Relaxed crystal structures

Hf2NbTc3 (P4/mmm), relaxed in r2SCAN+rVV10:
{"group": "P4/mmm", "cell": {"a": 3.21, "c": 9.678}, "sites": [["Hf", "2g", 0, 0, 0.3325], ["Nb", "1a", 0, 0, 0], ["Tc", "1d", 0.5, 0.5, 0.5], ["Tc", "2h", 0.5, 0.5, 0.1592]]}

HfMoTc (Cmcm), relaxed in r2SCAN+rVV10:
{"group": "Cmcm", "cell": {"a": 3.195, "b": 13.871, "c": 4.484}, "sites": [["Hf", "4c", 0, 0.0816, 0.25], ["Mo", "4c", 0, 0.7565, 0.25], ["Tc", "4c", 0, 0.4099, 0.25]]}

HfMoTc (Cmcm), relaxed in r2SCAN+rVV10:
{"group": "Cmcm", "cell": {"a": 5.32, "b": 9.097, "c": 8.544}, "sites": [["Hf", "8f", 0, 0.3334, 0.0607], ["Mo", "4a", 0, 0, 0], ["Mo", "4c", 0, 0.829, 0.25], ["Tc", "8g", 0.2576, 0.0852, 0.25]]}

HfSBr (Pmmn), relaxed in r2SCAN+rVV10:
{"group": "Pmmn", "origin": 2, "cell": {"a": 3.66, "b": 4.995, "c": 7.713}, "sites": [["Hf", "2a", 0.25, 0.25, 0.1019], ["S", "2b", 0.25, 0.75, 0.1294], ["Br", "2b", 0.25, 0.75, 0.6407]]}

HfSBr (R3m), relaxed in LDA:
{"group": "R3m", "cell": {"a": 3.468, "c": 18.734}, "sites": [["Hf", "3a", 0, 0, 0], ["S", "3a", 0, 0, 0.4112], ["Br", "3a", 0, 0, 0.2354]]}

YHfNi (P4/nmm), relaxed in r2SCAN+rVV10:
{"group": "P4/nmm", "origin": 2, "cell": {"a": 4.476, "c": 6.359}, "sites": [["Y", "2c", 0.25, 0.25, 0.3825], ["Hf", "2a", 0.75, 0.25, 0], ["Ni", "2c", 0.25, 0.25, 0.8039]]}

YHfNi (Cmcm), relaxed in r2SCAN+rVV10:
{"group": "Cmcm", "cell": {"a": 3.408, "b": 19.985, "c": 3.824}, "sites": [["Y", "4c", 0, 0.3125, 0.25], ["Hf", "4c", 0, 0.0663, 0.25], ["Ni", "4c", 0, 0.4578, 0.25]]}
